Relaxed structures from a DFT study of Fe in place of Ti paired with a vacancy of O at the head-to-tail 90° domain wall on (101) in tetragonal PbTiO3

They can include metastable forms and reference structures, such as a clean host or a free molecule. Learned potentials proposed many of the starting structures, and made any amorphous part.

The defect with the wall at one place (FeO155Pb52Ti51, charge +1, net moment 5 μB), relaxed in r2SCAN+rVV10:
259
Lattice="5.7218 7.7498 0 -5.7218 7.7498 0 3.3436 -0.0001 37.0891" pbc="T T T"
O -4.2 5.813 0.416
O 1.523 5.813 0.417
O -4.2 9.688 0.416
O 1.522 9.688 0.416
O -1.33 1.938 0.474
O -1.33 5.813 0.474
O -1.33 9.688 0.474
O -1.33 13.563 0.474
O 0.124 3.876 1.842
O 0.124 7.751 1.842
O 5.846 7.751 1.842
O 0.125 11.626 1.842
Ti -0.07 1.938 2.089
Ti -0.07 5.813 2.09
Ti -0.07 9.688 2.089
Ti -0.069 13.563 2.089
Pb 2.69 3.876 2.213
Pb -3.031 7.751 2.211
Pb 2.689 7.75 2.212
Pb 2.69 11.625 2.211
O 1.474 1.939 3.274
O -1.387 5.813 3.29
O 1.473 5.813 3.277
O 4.337 5.813 3.291
O -1.385 9.689 3.29
O 1.474 9.688 3.274
O 4.337 9.688 3.29
O 1.474 13.563 3.274
O 2.796 3.876 4.694
O -2.924 7.751 4.693
O 2.796 7.75 4.694
O 2.798 11.625 4.692
Ti -3.178 5.813 4.945
Ti 2.541 5.813 4.95
Ti -3.182 9.689 4.947
Ti 2.54 9.688 4.947
Pb -0.44 3.874 5.047
Pb 5.282 7.748 5.046
Pb -0.44 7.752 5.047
Pb -0.44 11.628 5.046
O 1.238 1.938 6.138
O -1.612 5.813 6.127
O 1.241 5.813 6.144
O 4.107 5.813 6.131
O -1.615 9.689 6.13
O 1.238 9.689 6.137
O 4.107 9.688 6.13
O 1.243 13.563 6.138
O -0.301 3.874 7.557
O 5.421 7.75 7.555
O -0.301 7.752 7.557
O -0.3 11.626 7.555
Ti -0.568 1.935 7.796
Ti -0.562 5.813 7.797
Ti -0.568 9.691 7.796
Ti -0.564 13.563 7.804
Pb 2.172 3.883 7.907
Pb -3.552 7.746 7.899
Pb 2.172 7.743 7.907
Pb 2.17 11.63 7.899
O 1.011 1.939 8.983
O -1.866 5.813 8.986
O 1.009 5.813 8.994
O 3.855 5.813 8.997
O -1.866 9.693 8.994
O 1.011 9.687 8.983
O 3.855 9.684 8.994
O 1.012 13.563 8.985
O 2.317 3.88 10.415
O 2.317 7.746 10.415
O -3.389 7.752 10.406
O 2.333 11.624 10.406
Ti 2.074 1.941 10.637
Ti 2.074 9.685 10.637
Pb -0.917 3.862 10.72
Ti 2.067 5.813 10.672
Pb -0.917 7.764 10.72
Ti 2.09 13.563 10.652
Pb 4.798 7.737 10.759
Pb -0.924 11.639 10.759
O 0.779 1.911 11.848
O -2.054 5.813 11.807
O 3.639 5.813 11.836
O -2.075 9.686 11.833
O 0.779 9.715 11.848
O 3.647 9.69 11.833
O 0.74 5.813 11.867
O 0.786 13.563 11.861
O -0.732 3.88 13.222
O -0.733 7.746 13.222
O 4.968 7.756 13.251
O -0.754 11.62 13.251
Ti -0.816 5.813 13.409
Ti 4.78 5.813 13.539
Pb -4.004 7.811 13.512
Ti -0.969 9.659 13.497
Ti 4.753 9.717 13.497
Pb 1.718 11.564 13.512
Pb 1.841 3.847 13.617
Pb 1.841 7.779 13.617
O 0.602 5.813 14.635
O 0.588 1.94 14.657
O -2.24 5.813 14.677
O 3.417 5.813 14.692
O -2.305 9.655 14.694
O 0.588 9.686 14.657
O 3.417 9.721 14.694
O 0.575 13.563 14.709
Ti 2.253 13.563 16.013
O 1.967 3.874 16.055
O -3.864 7.701 16.137
O 1.967 7.752 16.055
O 1.858 11.675 16.137
Ti 1.935 1.872 16.335
Ti 1.99 5.813 16.341
Ti 1.935 9.753 16.335
Pb 4.675 7.839 16.448
Pb -1.046 11.536 16.448
Pb -0.781 3.844 16.501
Pb -0.782 7.782 16.501
O 0.501 1.98 17.5
O -2.437 5.813 17.505
O 0.513 5.813 17.503
O 3.433 5.813 17.468
O 0.501 9.645 17.5
O -2.334 9.704 17.462
O 3.388 9.672 17.462
O 4.908 7.732 18.827
O -0.814 11.644 18.827
O -0.882 3.871 18.898
O -0.882 7.755 18.898
Ti -0.721 5.813 19.197
Ti -0.729 9.714 19.198
Ti 4.993 9.661 19.198
Fe 4.871 5.813 19.298
Pb -3.548 7.683 19.318
Pb 2.173 11.693 19.318
Pb 2.189 3.856 19.354
Pb 2.189 7.769 19.354
O 0.745 13.563 20.258
O 0.625 1.938 20.35
O -2.225 5.813 20.362
O 0.601 5.813 20.371
O 3.384 5.813 20.423
O 3.487 9.635 20.359
O -2.235 9.741 20.36
O 0.625 9.688 20.35
O 2.101 3.871 21.793
O -3.568 7.76 21.758
O 2.101 7.754 21.793
O 2.154 11.616 21.758
Ti 2.356 13.563 22.035
Ti 2.367 1.94 22.055
Ti 2.351 5.813 22.088
Ti 2.366 9.686 22.055
Pb -0.401 3.878 22.187
Pb -0.401 7.748 22.187
Pb 5.347 7.75 22.181
Pb -0.375 11.626 22.181
O 0.807 1.918 23.215
O -2.058 5.813 23.222
O 0.781 5.813 23.229
O -2.043 9.698 23.229
O 0.807 9.708 23.215
O 3.679 9.678 23.229
O 0.805 13.563 23.196
O 3.669 5.813 23.258
O -0.495 3.871 24.644
O 5.226 7.746 24.635
O -0.495 7.755 24.644
O -0.496 11.629 24.635
Ti -0.249 5.813 24.927
Ti 5.467 5.813 24.918
Ti -0.247 9.689 24.919
Ti 5.475 9.687 24.919
Pb -2.997 7.747 25.047
Pb 2.725 11.628 25.047
Pb 2.728 3.873 25.051
Pb 2.728 7.753 25.051
O 1.065 1.935 26.091
O -1.809 5.813 26.087
O 1.064 5.813 26.097
O 3.922 5.813 26.096
O -1.804 9.694 26.088
O 1.065 9.691 26.091
O 3.918 9.682 26.088
O 1.067 13.563 26.081
O 2.616 3.876 27.518
O -3.104 7.75 27.512
O 2.616 7.75 27.518
O 2.618 11.625 27.512
Ti 2.871 1.938 27.786
Ti 2.871 5.813 27.79
Ti 2.871 9.688 27.786
Ti 2.87 13.563 27.787
Pb 0.126 3.875 27.911
Pb 0.126 7.751 27.911
Pb 5.846 7.751 27.909
Pb 0.124 11.625 27.909
O 1.306 1.936 28.953
O -1.543 5.813 28.962
O 1.306 5.813 28.956
O 4.178 5.813 28.967
O -1.542 9.687 28.963
O 1.306 9.69 28.953
O 4.18 9.688 28.963
O 1.305 13.563 28.951
O 0.008 3.875 30.382
O 0.007 7.751 30.382
O 5.728 7.75 30.381
O 0.007 11.626 30.381
Ti 5.982 5.813 30.649
Ti 0.261 9.688 30.649
Ti 5.983 9.688 30.649
Ti 0.262 5.813 30.65
Pb 3.241 3.875 30.768
Pb -2.481 7.751 30.768
Pb 3.241 7.751 30.768
Pb 3.241 11.625 30.768
O 1.572 1.938 31.826
O -1.304 5.813 31.82
O 1.572 5.813 31.828
O 4.418 5.813 31.821
O -1.304 9.688 31.82
O 1.572 9.689 31.826
O 4.418 9.688 31.82
O 1.571 13.563 31.825
O 3.113 3.876 33.247
O -2.608 7.75 33.246
O 3.113 7.751 33.247
O 3.113 11.625 33.246
Ti 3.357 1.938 33.51
Ti 3.357 5.813 33.51
Ti 3.357 9.688 33.51
Ti 3.357 13.563 33.51
Pb 0.623 3.875 33.619
Pb 0.623 7.751 33.619
Pb 6.345 7.75 33.619
Pb 0.623 11.626 33.619
O 1.795 1.938 34.678
O -1.051 5.813 34.695
O 1.794 5.813 34.678
O 4.67 5.813 34.696
O -1.051 9.688 34.695
O 1.795 9.688 34.678
O 4.671 9.688 34.695
O 1.794 13.563 34.678
O 0.473 3.876 36.09
O 0.473 7.751 36.09
O 6.195 7.75 36.09
O 0.473 11.626 36.09
Pb 3.636 3.876 36.444
Ti 0.656 5.813 36.365
Ti 6.377 5.813 36.365
Pb -2.085 7.751 36.443
Pb 3.636 7.75 36.444
Ti 0.655 9.688 36.364
Ti 6.377 9.688 36.364
Pb 3.637 11.626 36.443

The defect with the wall at one place (FeO155Pb52Ti51, charge +1, net moment 5 μB), relaxed in r2SCAN+rVV10:
259
Lattice="5.7218 7.7498 0 -5.7218 7.7498 0 3.1135 -0.0001 37.0891" pbc="T T T"
O 1.307 1.939 0.414
O 1.307 5.813 0.415
O 1.307 9.688 0.414
O 1.307 13.563 0.414
O -1.546 5.813 0.472
O 4.176 5.813 0.472
O -1.546 9.688 0.472
O 4.176 9.688 0.472
O -0.093 3.876 1.841
O -0.093 7.75 1.841
O 5.63 7.75 1.84
O -0.092 11.625 1.84
Ti -0.287 1.938 2.087
Ti -0.287 5.813 2.088
Ti -0.287 9.688 2.087
Ti -0.286 13.563 2.087
Pb 2.472 3.876 2.211
Pb 2.472 7.75 2.211
Pb -3.249 7.751 2.21
Pb 2.473 11.625 2.21
O 1.257 1.938 3.273
O -1.604 5.813 3.289
O 1.255 5.813 3.275
O 4.12 5.813 3.288
O -1.602 9.688 3.289
O 1.257 9.688 3.273
O 4.12 9.687 3.289
O 1.257 13.563 3.273
O 2.578 3.876 4.692
O 2.578 7.75 4.692
O -3.143 7.751 4.692
O 2.579 11.625 4.692
Ti -3.397 5.813 4.944
Ti 2.322 5.813 4.948
Ti -3.401 9.688 4.946
Ti 2.321 9.687 4.946
Pb -0.659 3.874 5.046
Pb 5.063 7.748 5.044
Pb -0.659 7.751 5.046
Pb -0.659 11.627 5.044
O 1.02 1.938 6.136
O -1.832 5.813 6.128
O 1.023 5.813 6.143
O 3.889 5.813 6.129
O -1.833 9.688 6.129
O 1.02 9.688 6.136
O 3.888 9.687 6.129
O 1.023 13.563 6.136
O -0.521 3.874 7.557
O 5.203 7.75 7.553
O -0.521 7.751 7.557
O -0.519 11.625 7.553
Ti -0.783 5.813 7.798
Ti 4.939 5.813 7.8
Ti -0.787 9.691 7.795
Ti 4.935 9.684 7.795
Pb 1.952 3.884 7.907
Pb -3.77 7.747 7.898
Pb 1.952 7.741 7.907
Pb 1.952 11.628 7.898
O 0.791 1.939 8.981
O -2.085 5.812 8.989
O 0.788 5.813 8.995
O 3.638 5.812 8.993
O -2.085 9.692 8.992
O 0.791 9.687 8.981
O 3.636 9.683 8.992
O 0.794 13.562 8.983
O 2.097 3.88 10.414
O 2.097 7.745 10.414
O -3.608 7.751 10.405
O 2.114 11.624 10.405
Ti 1.851 1.941 10.635
Ti 1.851 9.684 10.635
Ti 1.865 13.562 10.648
Pb -1.139 3.861 10.725
Ti 1.84 5.813 10.675
Pb -1.139 7.765 10.724
Pb 4.575 7.734 10.756
Pb -1.146 11.641 10.756
O 0.558 1.915 11.846
O -2.276 5.812 11.816
O 3.419 5.812 11.833
O -2.296 9.682 11.831
O 0.558 9.71 11.846
O 3.426 9.692 11.831
O 0.518 5.812 11.872
O 0.563 13.562 11.852
O -0.962 3.883 13.23
O -0.962 7.742 13.23
O 4.745 7.758 13.249
O -0.977 11.617 13.249
Ti -1.076 5.813 13.418
Ti 4.537 5.813 13.535
Pb -4.244 7.821 13.512
Ti -1.212 9.664 13.495
Ti 4.51 9.711 13.495
Pb 1.478 11.555 13.513
Pb 1.587 3.856 13.627
Pb 1.588 7.77 13.626
O 0.359 1.946 14.665
O -2.493 5.813 14.682
O 0.365 5.812 14.652
O 3.188 5.812 14.686
O -2.533 9.661 14.688
O 0.359 9.678 14.665
O 3.189 9.714 14.688
O 0.346 13.562 14.705
Ti 1.962 13.563 15.995
O 1.72 3.875 16.068
O -4.106 7.707 16.128
O 1.72 7.75 16.068
O 1.616 11.668 16.128
Ti 1.58 1.878 16.346
Ti 1.58 9.749 16.346
Ti 1.612 5.813 16.361
Pb -1.201 3.803 16.518
Pb -1.201 7.824 16.518
Pb 4.278 7.804 16.453
Pb -1.444 11.573 16.453
O 0.199 1.981 17.518
O -2.724 5.812 17.504
O 0.204 5.813 17.523
O 3.118 5.813 17.488
O 0.199 9.644 17.518
O -2.63 9.694 17.465
O 3.092 9.681 17.465
O 4.531 7.746 18.845
O -1.191 11.63 18.845
O -1.247 3.872 18.899
O -1.247 7.754 18.898
Ti -1.171 5.814 19.197
Ti -1.176 9.722 19.206
Ti 4.547 9.654 19.206
Fe 4.417 5.813 19.272
Pb -4.037 7.691 19.33
Pb 1.685 11.686 19.33
Pb 1.701 3.861 19.358
Pb 1.701 7.768 19.358
O 0.321 13.563 20.227
O 3.068 1.983 20.367
O 0.18 5.813 20.37
O 2.958 5.813 20.429
O 3.068 9.643 20.367
O 0.212 9.688 20.353
O 5.933 9.688 20.354
O 3.079 13.563 20.367
O 7.43 7.756 21.749
O 1.708 11.62 21.749
O 1.66 3.87 21.793
O 1.66 7.757 21.793
Ti 1.912 13.563 22.034
Ti 1.916 1.94 22.052
Ti 1.909 5.814 22.079
Ti 1.916 9.687 22.053
Pb -0.847 3.88 22.181
Pb -0.847 7.747 22.181
Pb 4.893 7.752 22.178
Pb -0.829 11.625 22.178
O 3.229 1.947 23.228
O 0.336 5.813 23.225
O 6.08 5.813 23.188
O 0.361 9.712 23.213
O 3.229 9.68 23.228
O 6.083 9.664 23.213
O 3.217 13.563 23.223
O 3.222 5.813 23.257
O 4.777 3.88 24.631
O 4.777 7.747 24.631
O -0.941 7.756 24.641
O 4.781 11.621 24.641
Ti -0.694 5.813 24.922
Ti 5.018 5.813 24.913
Ti -0.695 9.689 24.916
Ti 5.027 9.688 24.916
Pb 2.281 3.874 25.047
Pb -3.443 7.749 25.045
Pb 2.281 7.753 25.047
Pb 2.278 11.628 25.045
O 3.471 1.944 26.086
O 0.618 5.814 26.094
O 3.476 5.813 26.094
O 6.341 5.813 26.075
O 0.618 9.692 26.088
O 3.471 9.682 26.086
O 6.339 9.685 26.088
O 3.467 13.563 26.084
O 2.17 3.876 27.516
O 2.17 7.751 27.516
O 7.894 7.751 27.509
O 2.172 11.626 27.51
Ti 2.426 1.939 27.784
Ti 2.426 5.813 27.787
Ti 2.426 9.688 27.784
Ti 2.426 13.563 27.784
Pb -0.319 3.876 27.908
Pb -0.319 7.751 27.908
Pb 5.402 7.751 27.907
Pb -0.32 11.625 27.907
O 6.583 5.813 28.948
O 3.735 1.938 28.961
O 0.861 5.813 28.954
O 3.733 5.813 28.965
O 0.862 9.69 28.951
O 3.735 9.689 28.961
O 6.583 9.686 28.951
O 3.734 13.563 28.96
O 5.285 3.876 30.379
O -0.436 7.751 30.38
O 5.285 7.75 30.379
O 5.286 11.625 30.38
Ti -0.182 5.813 30.648
Ti 5.539 5.813 30.647
Ti -0.182 9.688 30.647
Ti 5.54 9.688 30.647
Pb 2.798 3.876 30.766
Pb -2.924 7.751 30.766
Pb 2.798 7.751 30.766
Pb 2.798 11.626 30.766
O 3.975 1.939 31.819
O 1.129 5.813 31.826
O 3.975 5.813 31.82
O 6.85 5.813 31.823
O 1.129 9.689 31.824
O 3.975 9.688 31.819
O 6.85 9.688 31.824
O 3.974 13.563 31.819
O 2.67 3.876 33.246
O 2.67 7.751 33.246
O 8.392 7.751 33.245
O 2.67 11.626 33.245
Ti 2.914 1.938 33.508
Ti 2.914 5.813 33.508
Ti 2.914 9.688 33.508
Ti 2.914 13.563 33.508
Pb 0.18 3.876 33.617
Pb 0.18 7.751 33.617
Pb 5.902 7.75 33.617
Pb 0.18 11.626 33.617
O 4.227 1.938 34.694
O 1.351 5.813 34.677
O 4.227 5.813 34.695
O 7.073 5.813 34.676
O 1.351 9.688 34.676
O 4.227 9.688 34.694
O 7.073 9.688 34.676
O 4.227 13.563 34.694
O 5.75 3.876 36.088
O 0.028 7.751 36.088
O 5.75 7.75 36.088
O 5.75 11.625 36.088
Pb 3.191 3.876 36.442
Ti 0.21 5.813 36.363
Ti 5.931 5.813 36.362
Pb -2.531 7.751 36.441
Pb 3.191 7.75 36.442
Ti 0.21 9.688 36.362
Ti 5.931 9.688 36.362
Pb 3.191 11.625 36.441

The defect with the wall at one place (FeO155Pb52Ti51, charge +1, net moment 5 μB), relaxed in r2SCAN+rVV10:
259
Lattice="5.7218 7.7498 0 -5.7218 7.7498 0 2.8701 -0.0001 37.0891" pbc="T T T"
O 1.309 1.939 0.412
O 1.309 5.813 0.413
O 1.309 9.688 0.412
O 1.309 13.563 0.412
O -1.544 5.813 0.471
O 4.178 5.813 0.47
O -1.544 9.688 0.47
O 4.178 9.688 0.47
O -0.091 3.876 1.838
O -0.091 7.75 1.838
O 5.632 7.751 1.838
O -0.09 11.625 1.838
Ti -0.284 1.938 2.084
Ti -0.285 5.813 2.085
Ti -0.284 9.688 2.084
Ti -0.283 13.563 2.083
Pb 2.476 3.876 2.207
Pb 2.476 7.75 2.207
Pb -3.245 7.751 2.206
Pb 2.477 11.625 2.206
O 1.259 1.939 3.27
O -1.601 5.813 3.287
O 1.258 5.813 3.272
O 4.122 5.813 3.286
O -1.6 9.688 3.286
O 1.259 9.688 3.27
O 4.122 9.688 3.286
O 1.259 13.563 3.27
O 2.579 3.876 4.689
O 2.579 7.75 4.689
O -3.142 7.751 4.689
O 2.58 11.625 4.689
Ti -3.398 5.813 4.941
Ti 2.322 5.813 4.944
Ti -3.401 9.689 4.942
Ti 2.32 9.687 4.942
Pb -0.659 3.875 5.043
Pb 5.063 7.749 5.039
Pb -0.659 7.751 5.043
Pb -0.659 11.627 5.039
O 1.019 1.939 6.133
O -1.833 5.813 6.126
O 1.023 5.813 6.14
O 3.889 5.813 6.125
O -1.834 9.688 6.125
O 1.019 9.687 6.133
O 3.888 9.688 6.125
O 1.022 13.563 6.133
O -0.524 3.875 7.555
O -0.524 7.751 7.555
O 5.201 7.75 7.55
O -0.521 11.625 7.55
Ti -0.792 1.935 7.791
Ti -0.789 5.813 7.796
Ti -0.792 9.691 7.791
Ti -0.788 13.563 7.795
Pb 1.947 3.885 7.902
Pb -3.774 7.748 7.894
Pb 1.947 7.74 7.902
Pb 1.947 11.627 7.894
O 0.787 1.939 8.977
O -2.089 5.813 8.988
O 0.783 5.813 8.993
O 3.634 5.813 8.988
O -2.09 9.692 8.99
O 0.787 9.687 8.977
O 3.632 9.683 8.99
O 0.79 13.563 8.979
O 2.09 3.881 10.412
O 2.09 7.745 10.412
O -3.615 7.751 10.403
O 2.107 11.624 10.403
Ti 1.841 1.942 10.631
Ti 1.841 9.683 10.631
Ti 1.853 13.562 10.642
Pb -1.148 3.859 10.723
Ti 1.827 5.813 10.674
Pb -1.148 7.766 10.723
Pb 4.565 7.733 10.752
Pb -1.157 11.642 10.752
O 0.549 1.917 11.841
O -2.286 5.813 11.819
O 3.409 5.813 11.829
O -2.307 9.682 11.828
O 0.549 9.708 11.841
O 3.415 9.693 11.828
O 0.554 13.562 11.846
O 0.508 5.813 11.871
O -0.978 3.885 13.233
O -0.978 7.74 13.233
O 4.734 7.759 13.246
O -0.989 11.616 13.246
Ti -1.113 5.813 13.419
Ti 4.515 5.813 13.53
Pb -4.265 7.827 13.508
Ti -1.236 9.667 13.493
Ti 4.486 9.708 13.493
Pb 1.457 11.549 13.509
Pb 1.559 3.862 13.628
Pb 1.558 7.764 13.628
O 0.342 1.947 14.664
O -2.524 5.812 14.683
O 0.344 5.813 14.655
O 3.173 5.813 14.679
O -2.548 9.667 14.686
O 0.342 9.679 14.664
O 3.174 9.708 14.686
O 0.33 13.563 14.702
Ti 1.912 13.563 15.984
O 1.686 3.874 16.073
O -4.129 7.709 16.124
O 1.686 7.752 16.074
O 1.593 11.666 16.124
Ti 1.5 1.883 16.348
Ti 1.5 9.743 16.348
Ti 1.521 5.813 16.365
Pb -1.309 3.789 16.527
Pb -1.309 7.837 16.527
Pb 4.186 7.79 16.465
Pb -1.535 11.586 16.465
O 0.142 1.978 17.515
O -2.767 5.813 17.507
O 0.145 5.813 17.525
O 3.053 5.813 17.499
O 0.142 9.648 17.515
O -2.684 9.692 17.479
O 3.037 9.684 17.479
O -1.35 3.871 18.904
O -1.35 7.755 18.904
O 4.425 7.754 18.864
O -1.297 11.623 18.864
Ti -1.402 5.813 19.206
Ti -1.395 9.724 19.22
Ti 4.326 9.653 19.22
Fe 4.211 5.813 19.27
Pb 7.123 7.716 19.342
Pb 1.401 11.661 19.342
Pb 1.417 3.878 19.36
Pb 1.417 7.749 19.36
O 0.139 13.563 20.232
O 2.896 1.978 20.385
O 0.007 5.813 20.364
O 2.777 5.813 20.448
O 2.897 9.648 20.385
O 0.047 9.688 20.351
O 5.769 9.688 20.351
O 2.906 13.563 20.384
O 7.215 7.755 21.749
O 1.493 11.621 21.749
O 1.448 3.869 21.8
O 1.448 7.758 21.8
Ti 1.691 13.563 22.034
Ti 1.695 1.943 22.055
Ti 1.7 5.814 22.072
Ti 1.695 9.684 22.056
Pb -1.063 3.886 22.185
Pb -1.063 7.742 22.185
Pb 4.668 7.753 22.186
Pb -1.054 11.623 22.186
O 3.007 1.947 23.235
O 0.116 5.813 23.225
O 5.862 5.813 23.19
O 0.142 9.713 23.217
O 3.007 9.68 23.235
O 5.864 9.663 23.217
O 2.995 13.563 23.226
O 3.003 5.814 23.266
O 4.553 3.88 24.633
O 4.553 7.747 24.633
O -1.165 7.756 24.643
O 4.557 11.621 24.643
Ti -0.916 5.813 24.92
Ti 4.793 5.813 24.915
Ti -0.92 9.688 24.919
Ti 4.802 9.688 24.919
Pb 2.056 3.875 25.046
Pb -3.667 7.748 25.044
Pb 2.056 7.751 25.046
Pb 2.055 11.629 25.044
O 3.246 1.944 26.089
O 0.394 5.814 26.095
O 3.252 5.813 26.098
O 6.116 5.813 26.077
O 0.392 9.691 26.091
O 3.246 9.683 26.089
O 6.114 9.685 26.091
O 3.242 13.563 26.085
O 1.94 3.876 27.518
O 1.94 7.75 27.518
O 7.663 7.751 27.511
O 1.942 11.626 27.511
Ti 2.195 1.938 27.784
Ti 2.195 5.813 27.788
Ti 2.195 9.688 27.784
Ti 2.195 13.563 27.783
Pb -0.55 3.876 27.908
Pb -0.55 7.751 27.908
Pb 5.171 7.751 27.906
Pb -0.551 11.625 27.906
O 6.35 5.813 28.948
O 3.502 1.938 28.962
O 0.628 5.813 28.954
O 3.501 5.813 28.967
O 0.629 9.69 28.952
O 3.502 9.689 28.962
O 6.351 9.686 28.952
O 3.502 13.563 28.961
O 5.049 3.876 30.379
O -0.672 7.751 30.38
O 5.049 7.75 30.379
O 5.05 11.625 30.38
Ti -0.419 5.813 30.647
Ti 5.302 5.813 30.645
Ti -0.419 9.688 30.646
Ti 5.303 9.688 30.646
Pb 2.561 3.875 30.764
Pb -3.161 7.75 30.764
Pb 2.561 7.751 30.764
Pb 2.561 11.625 30.764
O 3.737 1.938 31.818
O 0.891 5.813 31.825
O 3.737 5.813 31.819
O 6.612 5.813 31.822
O 0.891 9.688 31.824
O 3.737 9.688 31.818
O 6.613 9.687 31.824
O 3.737 13.563 31.818
O 2.43 3.876 33.244
O 2.43 7.75 33.245
O 8.152 7.75 33.243
O 2.43 11.625 33.243
Ti 2.674 1.938 33.505
Ti 2.674 5.813 33.506
Ti 2.674 9.688 33.505
Ti 2.674 13.563 33.505
Pb -0.06 3.875 33.614
Pb -0.06 7.751 33.614
Pb 5.662 7.75 33.614
Pb -0.06 11.625 33.614
O 3.986 1.938 34.693
O 1.11 5.813 34.675
O 3.986 5.813 34.693
O 6.832 5.813 34.674
O 1.11 9.688 34.675
O 3.986 9.688 34.693
O 6.832 9.688 34.675
O 3.986 13.563 34.693
O 5.508 3.876 36.086
O -0.214 7.751 36.087
O 5.508 7.75 36.086
O 5.508 11.625 36.087
Pb 2.952 3.876 36.438
Ti -0.03 5.813 36.36
Ti 5.691 5.813 36.359
Pb -2.769 7.751 36.438
Pb 2.952 7.75 36.438
Ti -0.031 9.688 36.36
Ti 5.691 9.688 36.359
Pb 2.953 11.625 36.438
